Relaxed point defects in ZrTi2O6 (P1)

Each is one defect in a periodic cell, named by the atoms that it adds and removes. Nearby atoms may have rearranged, and its site needn't be the most stable one. Unless it was free, the lattice is the bulk crystal's, which may come from another functional.

One O vacancy (O95Ti32Zr16, charge +2), loosely relaxed in r2SCAN:
143
Lattice="9.4365 -5.5436 0.0237 9.449 5.5445 0.0254 0.274 0.0124 14.9991" pbc="T T T"
Zr 4.713 0.069 0.019
Ti 11.82 2.681 0.034
Ti 11.839 -2.866 0.072
Ti 7.144 2.701 0.065
O 5.84 -1.724 0.826
O 10.573 3.822 0.838
O 10.576 -1.736 0.859
O 15.294 -1.724 0.856
O 6.216 1.096 0.931
O 10.935 1.077 0.932
O 15.665 1.096 0.922
O 10.941 -4.463 0.954
O 13.077 -3.283 1.567
O 8.333 -3.248 1.554
O 8.336 2.308 1.578
O 13.067 2.275 1.56
O 8.474 -0.457 1.741
O 17.92 -0.452 1.749
O 3.729 -0.477 1.758
O 13.181 -0.476 1.763
Ti 4.796 -2.096 2.421
Ti 9.537 3.478 2.445
Ti 9.537 -2.105 2.465
Ti 14.289 -2.127 2.472
Ti 2.474 0.721 2.518
Ti 7.221 0.708 2.511
Ti 11.937 0.696 2.505
Ti 16.661 0.71 2.497
O 1.263 -0.493 3.245
O 6.003 -0.5 3.235
O 15.44 -0.503 3.236
O 6.07 -3.207 3.34
O 10.713 -0.492 3.273
O 10.821 2.369 3.34
O 10.81 -3.197 3.378
O 6.1 2.335 3.378
O 8.179 -4.414 4.066
O 8.504 -1.759 4.132
O 13.237 -1.773 4.106
O 3.801 -1.745 4.088
O 3.474 1.134 4.097
O 8.211 1.116 4.11
O 12.915 1.141 4.098
O 8.512 3.785 4.102
Ti 7.141 -2.856 4.887
Zr 9.628 -0.055 4.946
Zr 14.339 -0.065 4.903
Zr 4.909 -0.031 4.908
Ti 11.884 2.751 4.873
Zr 9.599 5.509 4.944
Ti 11.942 -2.843 4.985
Ti 7.222 2.708 4.98
O 6.244 1.161 5.839
O 10.943 1.202 5.81
O 15.641 1.162 5.84
O 10.917 -4.366 5.852
O 6.075 -1.66 5.913
O 10.73 -1.716 5.942
O 15.46 -1.692 5.933
O 10.752 3.86 5.915
O 8.338 -3.25 6.558
O 13.082 -3.182 6.624
O 3.872 -0.482 6.623
O 13.269 -0.51 6.623
O 8.374 2.365 6.624
O 13.154 2.403 6.596
O 17.999 -0.515 6.661
O 8.776 -0.451 6.817
Ti 9.477 -2.179 7.399
Zr 12.156 0.951 7.422
Ti 14.256 -2.031 7.515
Ti 4.913 -1.932 7.523
Zr 2.51 0.681 7.533
Ti 9.55 3.526 7.51
Zr 16.631 0.649 7.575
Zr 7.258 0.714 7.558
O 6.129 -3.122 8.349
O 10.818 -3.097 8.366
O 1.058 -0.42 8.407
O 5.801 -0.408 8.424
O 15.174 -0.41 8.44
O 10.791 2.323 8.379
O 6.106 2.398 8.368
O 3.679 -1.68 9.082
O 13.082 -1.663 9.105
O 8.505 -1.596 9.099
O 8.386 3.904 9.091
O 8.286 -4.376 9.221
O 3.542 1.136 9.263
O 8.28 1.136 9.288
O 12.938 1.096 9.297
Ti 7.216 -2.73 9.931
Ti 11.877 -2.759 9.955
Ti 7.164 2.797 9.952
Ti 11.874 2.771 9.973
Ti 4.814 -0.017 10.068
Ti 14.266 -0.021 10.091
Ti 18.984 -0.009 10.082
Ti 9.383 -0.015 10.297
O 10.579 -1.558 10.697
O 5.913 -1.63 10.755
O 15.316 -1.632 10.784
O 10.615 3.917 10.763
O 5.97 1.177 10.946
O 15.452 1.165 10.918
O 10.689 -4.351 10.952
O 10.689 1.176 10.964
O 8.112 -3.139 11.553
O 12.765 -3.123 11.611
O 3.753 -0.389 11.624
O 17.906 -0.389 11.648
O 8.092 2.388 11.58
O 12.812 2.394 11.587
O 8.422 -0.391 11.737
O 13.191 -0.389 11.661
Ti 2.511 0.766 12.443
Zr 4.872 -2.157 12.495
Zr 9.636 -2.228 12.528
Zr 14.278 -2.139 12.524
Ti 11.948 0.772 12.469
Ti 16.663 0.767 12.457
Ti 7.119 0.869 12.539
Zr 9.604 3.373 12.501
O 1.341 -0.479 13.235
O 10.781 -0.498 13.255
O 6.025 -0.437 13.283
O 15.483 -0.445 13.282
O 6.216 -3.284 13.502
O 10.915 2.214 13.549
O 6.202 2.27 13.539
O 10.913 -3.362 13.592
O 8.394 -4.324 13.926
O 3.69 1.217 13.934
O 8.382 1.219 13.985
O 13.122 1.215 13.961
O 3.825 -1.624 14.212
O 8.58 -1.644 14.203
O 13.267 -1.617 14.247
O 8.568 3.931 14.217
Zr 9.748 -5.444 14.953
Ti 7.37 -2.843 15.01
Zr 9.743 0.058 14.969
Zr 14.447 0.077 15.007

One Zr vacancy (O96Ti32Zr15, charge -4), loosely relaxed in r2SCAN:
143
Lattice="9.4365 -5.5436 0.0237 9.449 5.5445 0.0254 0.274 0.0124 14.9991" pbc="T T T"
Ti 7.106 2.702 0.018
Ti 11.748 -2.957 0.06
O 5.851 -1.747 0.813
O 10.535 -1.711 0.836
O 15.267 -1.721 0.875
O 15.725 1.043 0.883
O 6.184 1.078 0.943
O 10.981 1.054 0.937
O 10.693 3.701 0.917
O 10.947 -4.378 0.953
O 13.122 2.248 1.549
O 8.352 2.269 1.532
O 8.285 -3.192 1.634
O 13.067 -3.221 1.619
O 3.751 -0.458 1.718
O 8.479 -0.427 1.788
O 13.188 -0.449 1.804
O 17.88 -0.528 1.916
Ti 9.543 3.569 2.324
Ti 4.855 -2.084 2.395
Ti 2.448 0.744 2.415
Ti 9.553 -2.094 2.454
Ti 14.273 -2.09 2.468
Ti 16.727 0.701 2.481
Ti 7.212 0.756 2.504
Ti 11.93 0.751 2.541
O 1.282 -0.486 3.24
O 5.995 -0.469 3.235
O 10.722 -0.482 3.261
O 15.425 -0.455 3.268
O 6.081 -3.16 3.36
O 10.806 -3.177 3.388
O 10.837 2.347 3.38
O 6.112 2.368 3.367
O 8.19 -4.408 4.11
O 3.783 -1.756 4.086
O 8.509 -1.754 4.12
O 13.232 -1.761 4.144
O 3.47 1.138 4.089
O 8.192 1.126 4.115
O 12.931 1.135 4.134
O 8.53 3.747 4.179
Ti 7.183 -2.832 4.94
Zr 14.342 -0.063 4.942
Zr 4.872 -0.047 4.899
Zr 9.611 -0.046 4.933
Ti 11.901 2.715 4.914
Zr 9.608 5.475 4.913
Ti 11.943 -2.861 4.973
Ti 7.231 2.717 4.981
O 10.914 -4.384 5.836
O 6.203 1.156 5.836
O 10.93 1.163 5.846
O 15.653 1.171 5.84
O 6.003 -1.699 5.888
O 10.732 -1.699 5.908
O 15.462 -1.685 5.945
O 10.741 3.845 5.92
O 8.351 -3.173 6.619
O 13.075 -3.176 6.633
O 3.828 -0.497 6.615
O 8.568 -0.488 6.642
O 8.361 2.363 6.637
O 13.083 2.366 6.642
O 13.283 -0.501 6.659
O 18.008 -0.498 6.665
Ti 4.784 -2.024 7.482
Ti 9.555 -2.036 7.478
Ti 14.26 -2.03 7.55
Zr 2.489 0.697 7.535
Ti 9.552 3.519 7.509
Zr 7.215 0.696 7.567
Zr 11.952 0.693 7.565
Zr 16.658 0.681 7.559
O 6.075 -3.156 8.327
O 10.81 -3.144 8.364
O 1.051 -0.419 8.389
O 5.77 -0.417 8.4
O 10.515 -0.434 8.436
O 15.213 -0.414 8.445
O 6.106 2.408 8.376
O 10.813 2.394 8.367
O 3.652 -1.663 9.086
O 13.105 -1.667 9.114
O 8.388 -1.646 9.076
O 8.396 3.88 9.097
O 8.266 -4.414 9.229
O 3.569 1.136 9.221
O 8.298 1.121 9.275
O 13.006 1.136 9.274
Ti 7.148 -2.763 9.888
Ti 11.868 -2.778 10.003
Ti 4.821 -0.007 10.049
Ti 7.196 2.771 10.009
Ti 11.856 2.776 9.974
Ti 9.544 -0.082 10.064
Ti 14.273 -0.021 10.085
Ti 18.992 -0.031 10.08
O 5.893 -1.635 10.715
O 10.569 3.867 10.741
O 10.565 -1.706 10.815
O 15.344 -1.631 10.8
O 10.76 -4.417 10.867
O 10.763 1.087 10.876
O 6.063 1.152 10.877
O 15.424 1.176 10.928
O 8.067 -3.123 11.488
O 12.894 -3.144 11.539
O 3.8 -0.373 11.607
O 17.911 -0.335 11.649
O 8.155 2.429 11.607
O 12.788 2.405 11.602
O 8.47 -0.392 11.661
O 13.171 -0.378 11.65
Zr 4.876 -2.149 12.447
Ti 7.254 0.809 12.448
Ti 2.491 0.774 12.49
Ti 11.904 0.76 12.46
Ti 16.702 0.842 12.511
Zr 9.488 -2.211 12.619
Zr 14.29 -2.116 12.574
Zr 9.607 3.584 12.667
O 1.421 -0.457 13.127
O 6.066 -0.455 13.221
O 10.731 -0.441 13.282
O 15.487 -0.405 13.289
O 11.043 -3.191 13.425
O 6.163 -3.279 13.517
O 6.186 2.233 13.508
O 10.894 2.238 13.547
O 8.471 -4.035 13.767
O 3.691 1.194 13.979
O 8.358 1.192 13.988
O 13.096 1.177 13.958
O 3.859 -1.641 14.181
O 8.391 3.917 14.194
O 13.298 -1.611 14.277
O 8.52 -1.528 14.296
Ti 7.464 -2.943 14.996
Zr 5.046 0.035 14.958
Zr 9.73 0.118 15.014
Zr 14.423 0.064 15.02
Ti 12.134 2.678 15.015

One Ti vacancy (O96Ti31Zr16, charge -4), loosely relaxed in r2SCAN:
143
Lattice="9.4365 -5.5436 0.0237 9.449 5.5445 0.0254 0.274 0.0124 14.9991" pbc="T T T"
Ti 11.826 -2.883 0.048
Ti 7.089 -2.85 0.02
Zr 4.7 0.098 0.035
Ti 7.113 2.706 0.064
Ti 11.83 2.687 0.052
O 11.019 -4.536 0.794
O 5.841 -1.711 0.817
O 10.564 -1.736 0.805
O 15.32 -1.694 0.806
O 10.572 3.807 0.83
O 6.208 1.116 0.938
O 10.934 1.09 0.935
O 15.644 1.108 0.915
O 13.066 -3.278 1.525
O 8.31 -3.243 1.505
O 8.351 2.323 1.578
O 13.061 2.293 1.576
O 3.742 -0.49 1.725
O 8.434 -0.421 1.725
O 13.164 -0.445 1.709
O 17.919 -0.424 1.766
Ti 4.802 -2.06 2.44
Ti 9.572 -2.119 2.473
Ti 14.25 -2.101 2.541
Ti 7.221 0.743 2.539
Ti 11.936 0.701 2.519
Ti 16.666 0.768 2.509
Ti 9.58 3.464 2.489
Ti 2.478 0.811 2.565
O 10.649 -3.36 3.097
O 1.274 -0.524 3.215
O 10.701 -0.519 3.227
O 15.466 -0.458 3.206
O 6.098 -3.157 3.327
O 5.989 -0.47 3.253
O 10.838 2.347 3.349
O 6.169 2.355 3.369
O 13.37 -1.715 4.008
O 3.542 1.059 3.989
O 8.169 -4.408 4.085
O 3.793 -1.781 4.098
O 8.525 -1.787 4.117
O 8.238 1.103 4.125
O 12.914 1.112 4.108
O 8.533 3.77 4.104
Zr 14.309 -0.137 4.905
Zr 0.206 0.016 4.894
Zr 4.862 -0.012 4.94
Ti 7.178 -2.849 4.986
Zr 9.644 -0.153 4.973
Ti 7.253 2.68 4.979
Ti 11.935 2.711 4.991
O 6.238 1.166 5.835
O 10.898 1.215 5.807
O 15.647 1.161 5.812
O 10.798 -4.358 5.897
O 5.968 -1.712 5.894
O 15.5 -1.696 5.916
O 10.739 3.858 5.891
O 10.728 -1.443 6.186
O 8.314 -3.139 6.612
O 3.791 -0.529 6.622
O 13.053 2.344 6.635
O 8.467 -0.482 6.651
O 13.334 -0.49 6.671
O 18.004 -0.489 6.654
O 8.379 2.386 6.651
O 13.284 -3.286 6.874
Zr 2.484 0.832 7.414
Ti 4.778 -2.023 7.478
Ti 9.588 -1.962 7.466
Ti 14.29 -2.016 7.501
Zr 11.869 0.597 7.496
Zr 16.668 0.73 7.537
Ti 9.573 3.558 7.489
Zr 7.202 0.726 7.594
O 6.074 -3.119 8.354
O 10.798 -3.119 8.428
O 1.087 -0.394 8.398
O 5.736 -0.388 8.412
O 6.16 2.438 8.414
O 10.816 2.389 8.352
O 10.449 -0.383 8.528
O 15.263 -0.371 8.485
O 3.684 -1.695 9.114
O 8.439 3.91 9.119
O 8.276 -4.385 9.243
O 8.346 -1.595 9.17
O 13.127 -1.64 9.151
O 12.946 1.092 9.237
O 3.498 1.102 9.316
O 8.271 1.16 9.311
Ti 7.158 -2.747 9.93
Ti 11.887 2.737 9.934
Ti 11.882 -2.76 9.956
Ti 4.787 -0.011 10.04
Ti 14.249 -0.032 10.047
Ti 7.19 2.815 9.967
Ti 9.574 5.52 10.005
Ti 9.498 -0.027 10.119
O 5.882 -1.641 10.775
O 10.6 -1.648 10.809
O 15.332 -1.641 10.807
O 10.637 3.891 10.763
O 10.702 -4.397 10.944
O 15.431 1.142 10.938
O 5.983 1.158 10.949
O 10.711 1.16 10.961
O 8.085 -3.156 11.564
O 12.808 -3.147 11.589
O 3.743 -0.405 11.643
O 17.916 -0.394 11.645
O 8.11 2.39 11.603
O 12.834 2.371 11.579
O 8.449 -0.398 11.699
O 13.187 -0.396 11.667
Ti 2.506 0.774 12.421
Ti 16.674 0.76 12.432
Zr 4.862 -2.155 12.498
Zr 9.58 -2.19 12.52
Zr 14.307 -2.193 12.532
Ti 7.199 0.775 12.483
Ti 11.955 0.755 12.463
Zr 9.617 3.386 12.499
O 1.332 -0.455 13.235
O 10.77 -0.46 13.277
O 15.498 -0.457 13.264
O 6.03 -0.443 13.295
O 6.199 -3.298 13.503
O 10.94 -3.299 13.51
O 10.938 2.246 13.54
O 6.24 2.261 13.528
O 8.404 -4.315 13.919
O 3.732 1.246 13.877
O 8.399 1.198 13.978
O 13.122 1.211 13.972
O 3.817 -1.613 14.21
O 8.548 -1.616 14.219
O 13.279 -1.622 14.221
O 8.582 3.923 14.212
Zr 9.726 -5.458 14.986
Zr 9.729 0.073 14.999
Zr 14.47 0.058 14.987

One Ti vacancy (O96Ti31Zr16, charge -3, atomic moments summing to 0.8 μB), loosely relaxed in r2SCAN:
143
Lattice="9.4365 -5.5436 0.0237 9.449 5.5445 0.0254 0.274 0.0124 14.9991" pbc="T T T"
Ti 11.833 -2.868 0.046
Zr 4.707 0.1 0.029
Ti 7.117 2.707 0.062
Ti 11.831 2.687 0.051
O 11.019 -4.531 0.809
O 5.843 -1.709 0.82
O 10.565 -1.734 0.805
O 15.32 -1.692 0.806
O 10.573 3.81 0.831
O 6.214 1.114 0.939
O 10.938 1.087 0.936
O 15.651 1.107 0.913
O 13.073 -3.285 1.522
O 8.312 -3.237 1.508
O 8.35 2.322 1.577
O 13.065 2.289 1.576
O 3.749 -0.487 1.733
O 13.165 -0.451 1.713
O 8.443 -0.421 1.724
O 17.925 -0.42 1.765
Ti 4.807 -2.069 2.437
Ti 9.56 -2.107 2.463
Ti 14.261 -2.106 2.523
Ti 7.227 0.74 2.539
Ti 11.937 0.701 2.519
Ti 16.665 0.767 2.507
Ti 9.584 3.46 2.485
Ti 2.488 0.796 2.566
O 10.655 -3.367 3.086
O 1.278 -0.525 3.218
O 10.706 -0.526 3.228
O 15.47 -0.459 3.204
O 6.101 -3.16 3.329
O 5.996 -0.471 3.256
O 10.84 2.346 3.348
O 6.165 2.355 3.368
O 13.371 -1.716 4.001
O 3.543 1.074 3.999
O 8.173 -4.406 4.083
O 3.796 -1.781 4.096
O 8.533 -1.791 4.113
O 8.24 1.105 4.125
O 12.916 1.109 4.11
O 8.534 3.769 4.102
Zr 14.319 -0.129 4.904
Zr 0.198 0.009 4.893
Zr 4.87 -0.019 4.945
Ti 7.175 -2.846 4.986
Zr 9.648 -0.152 4.974
Ti 7.26 2.682 4.985
Ti 11.935 2.711 4.995
O 6.239 1.165 5.833
O 10.895 1.223 5.805
O 15.656 1.162 5.814
O 10.802 -4.347 5.89
O 5.97 -1.715 5.894
O 15.496 -1.696 5.91
O 10.741 3.866 5.891
O 10.741 -1.421 6.204
O 8.327 -3.144 6.608
O 3.793 -0.529 6.621
O 8.464 -0.487 6.644
O 18.002 -0.49 6.649
O 13.052 2.342 6.632
O 13.338 -0.491 6.666
O 8.376 2.386 6.65
O 13.281 -3.287 6.873
Zr 2.488 0.824 7.427
Ti 4.774 -2.028 7.486
Ti 9.589 -1.956 7.477
Ti 14.292 -2.013 7.506
Zr 11.86 0.588 7.494
Zr 16.672 0.725 7.549
Ti 9.572 3.557 7.496
Zr 7.207 0.721 7.597
O 10.812 2.388 8.348
O 6.076 -3.12 8.351
O 10.8 -3.121 8.427
O 1.081 -0.393 8.397
O 5.733 -0.388 8.412
O 6.157 2.436 8.409
O 10.444 -0.381 8.536
O 15.26 -0.372 8.482
O 3.681 -1.696 9.111
O 13.124 -1.639 9.149
O 8.435 3.913 9.116
O 8.278 -4.383 9.246
O 8.341 -1.592 9.165
O 12.94 1.089 9.233
O 3.497 1.104 9.317
O 8.266 1.163 9.313
Ti 7.155 -2.744 9.932
Ti 11.882 2.733 9.931
Ti 11.878 -2.755 9.959
Ti 4.787 -0.014 10.043
Ti 14.243 -0.029 10.045
Ti 19.005 -0.025 10.033
Ti 7.187 2.816 9.965
Ti 9.493 -0.023 10.125
O 5.878 -1.641 10.777
O 10.596 -1.648 10.811
O 15.332 -1.638 10.803
O 10.634 3.891 10.761
O 10.699 -4.395 10.948
O 15.429 1.142 10.936
O 5.977 1.159 10.949
O 10.703 1.165 10.966
O 8.083 -3.156 11.564
O 12.802 -3.148 11.594
O 3.74 -0.406 11.645
O 17.914 -0.397 11.648
O 8.099 2.391 11.605
O 12.829 2.371 11.577
O 8.445 -0.402 11.701
O 13.185 -0.397 11.665
Ti 2.498 0.767 12.415
Ti 16.669 0.759 12.425
Zr 4.855 -2.16 12.502
Zr 9.578 -2.194 12.522
Zr 14.309 -2.188 12.522
Ti 7.194 0.772 12.477
Ti 11.953 0.755 12.46
Zr 9.616 3.377 12.495
O 1.33 -0.461 13.236
O 10.772 -0.464 13.276
O 15.498 -0.458 13.267
O 6.028 -0.446 13.295
O 6.2 -3.298 13.504
O 10.938 -3.307 13.521
O 10.932 2.239 13.547
O 6.225 2.252 13.535
O 8.407 -4.309 13.917
O 3.722 1.243 13.888
O 8.395 1.206 13.974
O 13.125 1.217 13.967
O 3.815 -1.609 14.216
O 8.548 -1.61 14.222
O 13.281 -1.618 14.22
O 8.58 3.926 14.212
Zr 9.721 -5.459 14.976
Ti 7.363 -2.833 15.014
Zr 9.733 0.082 14.986
Zr 14.47 0.067 14.985

One interstitial O atom (O97Ti32Zr16, charge -2), loosely relaxed in r2SCAN:
145
Lattice="9.4365 -5.5436 0.0237 9.449 5.5445 0.0254 0.274 0.0124 14.9991" pbc="T T T"
Ti 7.07 -2.833 0.043
Ti 11.819 2.657 0.033
Ti 11.809 -2.977 0.082
Zr 4.537 0.081 0.057
O 2.426 0.521 0.396
O 5.774 -1.699 0.804
O 10.631 -1.575 0.782
O 10.571 3.82 0.827
O 15.29 -1.718 0.852
O 6.161 1.101 0.901
O 15.601 1.109 0.935
O 10.921 1.139 0.952
O 10.338 -3.827 1.38
O 13.046 -3.19 1.616
O 8.333 2.331 1.57
O 13.041 2.301 1.569
O 8.068 -3.08 1.652
O 8.486 -0.428 1.714
O 17.94 -0.365 1.721
O 13.196 -0.426 1.793
O 3.872 -0.467 1.968
Ti 9.648 -2.198 2.339
Ti 4.803 -2.074 2.431
Ti 2.399 0.852 2.43
Ti 14.322 -2.068 2.496
Ti 7.214 0.714 2.45
Ti 11.936 0.729 2.525
Ti 16.671 0.76 2.476
Ti 9.554 3.469 2.461
O 10.725 -0.505 3.217
O 15.445 -0.482 3.245
O 1.254 -0.438 3.181
O 6.091 -0.513 3.285
O 6.053 -3.209 3.416
O 6.113 2.356 3.358
O 10.818 2.384 3.366
O 10.873 -3.153 3.527
O 8.203 -4.419 4.076
O 8.558 -1.8 4.085
O 13.281 -1.754 4.143
O 3.471 1.134 4.072
O 8.221 1.134 4.078
O 12.906 1.12 4.113
O 8.525 3.804 4.09
O 3.797 -1.797 4.157
Ti 7.216 -2.823 4.903
Zr 9.606 -0.098 4.886
Zr 0.195 -0.018 4.908
Zr 4.875 -0.049 4.868
Zr 14.366 -0.015 4.929
Ti 11.995 -2.836 5.036
Ti 7.242 2.687 4.964
Ti 11.93 2.695 5.003
O 10.931 1.139 5.83
O 6.216 1.165 5.8
O 10.965 -4.394 5.874
O 6.038 -1.698 5.909
O 10.77 -1.683 5.949
O 15.486 -1.689 5.916
O 15.68 1.171 5.865
O 10.745 3.854 5.91
O 8.385 -3.192 6.615
O 3.877 -0.507 6.615
O 8.569 -0.509 6.622
O 13.32 -0.494 6.633
O 13.089 2.35 6.639
O 8.368 2.366 6.606
O 13.123 -3.2 6.662
O 18.021 -0.502 6.651
Ti 4.857 -2.041 7.453
Ti 9.546 -2.033 7.48
Ti 14.309 -2.016 7.501
Zr 7.226 0.688 7.525
Ti 9.551 3.515 7.517
Zr 2.53 0.647 7.556
Zr 11.947 0.654 7.561
Zr 16.686 0.693 7.572
O 10.812 -3.174 8.35
O 6.107 -3.149 8.37
O 1.057 -0.438 8.402
O 5.794 -0.424 8.41
O 10.499 -0.431 8.443
O 6.111 2.394 8.353
O 10.832 2.388 8.36
O 15.25 -0.426 8.457
O 3.678 -1.65 9.075
O 8.393 -1.679 9.108
O 13.11 -1.632 9.076
O 8.401 3.87 9.1
O 8.277 1.111 9.241
O 8.286 -4.421 9.269
O 3.577 1.142 9.252
O 13.012 1.123 9.275
Ti 11.867 -2.727 9.889
Ti 11.915 2.759 9.944
Ti 7.183 -2.798 9.961
Ti 4.849 -0.038 10.019
Ti 7.155 2.759 9.982
Ti 14.303 -0.05 10.094
Ti 9.521 -0.046 10.063
Ti 9.551 5.48 10.06
O 5.908 -1.66 10.77
O 10.575 -1.667 10.762
O 15.296 -1.703 10.811
O 10.619 3.868 10.757
O 10.728 -4.423 10.904
O 6.024 1.127 10.903
O 10.754 1.117 10.904
O 15.481 1.11 10.94
O 12.738 -3.103 11.52
O 8.16 2.365 11.54
O 8.122 -3.175 11.597
O 3.76 -0.395 11.602
O 12.837 2.399 11.592
O 8.466 -0.404 11.658
O 13.193 -0.401 11.665
O 17.917 -0.4 11.673
Ti 2.552 0.798 12.358
Ti 11.952 0.764 12.424
Zr 9.607 -2.182 12.53
Zr 4.882 -2.132 12.508
Ti 7.218 0.765 12.489
Zr 9.594 3.399 12.526
Zr 14.222 -2.222 12.617
Ti 16.703 0.751 12.554
O 1.377 -0.465 13.174
O 10.778 -0.475 13.234
O 15.473 -0.451 13.301
O 5.998 -0.387 13.298
O 6.364 2.369 13.442
O 6.218 -3.285 13.49
O 10.914 2.212 13.537
O 10.886 -3.419 13.607
O 3.939 1.491 13.655
O 8.408 -4.365 14.027
O 8.402 1.209 13.974
O 13.115 1.231 13.964
O 3.814 -1.616 14.208
O 8.557 -1.631 14.219
O 8.621 3.958 14.248
O 13.22 -1.582 14.294
Zr 9.775 0.084 14.977
Zr 14.415 0.063 15.001
Zr 0.541 0.152 14.974
Ti 7.412 2.731 15.003

One interstitial O atom (O97Ti32Zr16, charge -1, atomic moments summing to 0.9 μB), loosely relaxed in r2SCAN:
145
Lattice="9.4365 -5.5436 0.0237 9.449 5.5445 0.0254 0.274 0.0124 14.9991" pbc="T T T"
Ti 11.812 -2.923 0.041
Ti 7.072 -2.83 0.026
Ti 11.823 2.661 0.042
Zr 4.568 0.113 0.052
O 2.311 0.579 0.393
O 5.812 -1.698 0.816
O 15.286 -1.722 0.849
O 10.627 -1.595 0.806
O 10.57 3.809 0.837
O 6.171 1.102 0.898
O 15.631 1.118 0.944
O 10.938 1.129 0.953
O 10.307 -3.954 1.319
O 13.03 -3.211 1.586
O 8.188 -3.116 1.646
O 8.341 2.313 1.561
O 13.06 2.301 1.574
O 8.492 -0.424 1.727
O 17.919 -0.41 1.726
O 13.198 -0.43 1.789
O 3.858 -0.458 1.929
Ti 4.818 -2.082 2.441
Ti 9.649 -2.131 2.389
Ti 14.305 -2.081 2.488
Ti 7.217 0.718 2.461
Ti 11.948 0.736 2.53
Ti 16.677 0.732 2.494
Ti 2.418 0.814 2.473
Ti 9.55 3.452 2.466
O 1.258 -0.451 3.195
O 10.725 -0.49 3.234
O 15.443 -0.489 3.246
O 6.077 -0.504 3.278
O 6.089 -3.197 3.389
O 6.105 2.356 3.354
O 10.823 2.378 3.375
O 10.869 -3.146 3.483
O 8.207 -4.423 4.083
O 3.81 -1.793 4.14
O 8.56 -1.78 4.091
O 13.267 -1.762 4.133
O 3.469 1.127 4.064
O 8.217 1.138 4.076
O 12.922 1.126 4.114
O 8.523 3.797 4.094
Ti 7.227 -2.824 4.915
Zr 9.61 -0.069 4.907
Zr 0.186 -0.034 4.924
Zr 4.884 -0.048 4.882
Zr 14.361 -0.028 4.936
Ti 11.982 -2.825 5.049
Ti 7.235 2.691 4.97
Ti 11.94 2.699 5.01
O 10.945 1.15 5.836
O 6.22 1.167 5.804
O 10.963 -4.39 5.859
O 6.04 -1.696 5.905
O 10.763 -1.681 5.943
O 15.479 -1.691 5.92
O 15.676 1.173 5.855
O 10.749 3.853 5.914
O 8.382 -3.189 6.61
O 13.115 -3.198 6.647
O 3.874 -0.507 6.614
O 8.569 -0.508 6.626
O 13.312 -0.501 6.633
O 8.371 2.362 6.604
O 13.094 2.352 6.64
O 18.013 -0.507 6.658
Ti 4.858 -2.037 7.457
Ti 9.538 -2.032 7.495
Ti 14.303 -2.017 7.509
Zr 7.226 0.689 7.534
Ti 9.551 3.509 7.523
Zr 2.526 0.648 7.553
Zr 11.952 0.657 7.571
Zr 16.677 0.697 7.571
O 10.812 -3.172 8.346
O 6.104 -3.148 8.37
O 1.053 -0.437 8.397
O 5.795 -0.426 8.415
O 10.498 -0.429 8.442
O 6.108 2.393 8.354
O 10.835 2.386 8.365
O 15.244 -0.427 8.454
O 8.393 -1.675 9.11
O 3.68 -1.647 9.077
O 13.109 -1.63 9.078
O 8.402 3.871 9.103
O 3.576 1.142 9.244
O 8.28 1.116 9.243
O 8.284 -4.42 9.265
O 13.012 1.127 9.283
Ti 11.867 -2.731 9.892
Ti 11.92 2.763 9.946
Ti 7.175 -2.793 9.965
Ti 4.844 -0.038 10.02
Ti 7.152 2.76 9.976
Ti 14.297 -0.053 10.092
Ti 9.528 -0.037 10.064
Ti 9.543 5.479 10.052
O 10.62 3.87 10.75
O 5.901 -1.662 10.784
O 10.582 -1.66 10.763
O 15.297 -1.699 10.81
O 10.73 -4.422 10.895
O 6.021 1.127 10.907
O 10.746 1.129 10.925
O 15.483 1.109 10.938
O 12.75 -3.108 11.517
O 8.147 2.361 11.54
O 8.12 -3.175 11.594
O 3.758 -0.393 11.609
O 12.835 2.406 11.601
O 8.467 -0.403 11.657
O 13.195 -0.399 11.669
O 17.913 -0.409 11.668
Ti 2.535 0.799 12.346
Ti 11.96 0.766 12.435
Zr 9.602 -2.166 12.522
Zr 4.867 -2.117 12.526
Ti 16.697 0.744 12.524
Ti 7.218 0.765 12.481
Zr 9.608 3.373 12.5
Zr 14.231 -2.223 12.602
O 1.368 -0.475 13.156
O 10.783 -0.469 13.251
O 6.003 -0.385 13.314
O 15.472 -0.447 13.303
O 6.354 2.362 13.45
O 6.225 -3.269 13.502
O 10.895 -3.392 13.58
O 10.92 2.213 13.553
O 3.931 1.476 13.673
O 8.399 -4.365 14.011
O 8.405 1.211 13.967
O 13.135 1.25 13.966
O 3.806 -1.576 14.236
O 8.566 -1.624 14.227
O 8.618 3.942 14.227
O 13.222 -1.571 14.282
Zr 0.456 0.077 14.922
Zr 9.772 0.099 14.978
Zr 14.436 0.082 15.01
Ti 7.408 2.724 15.004
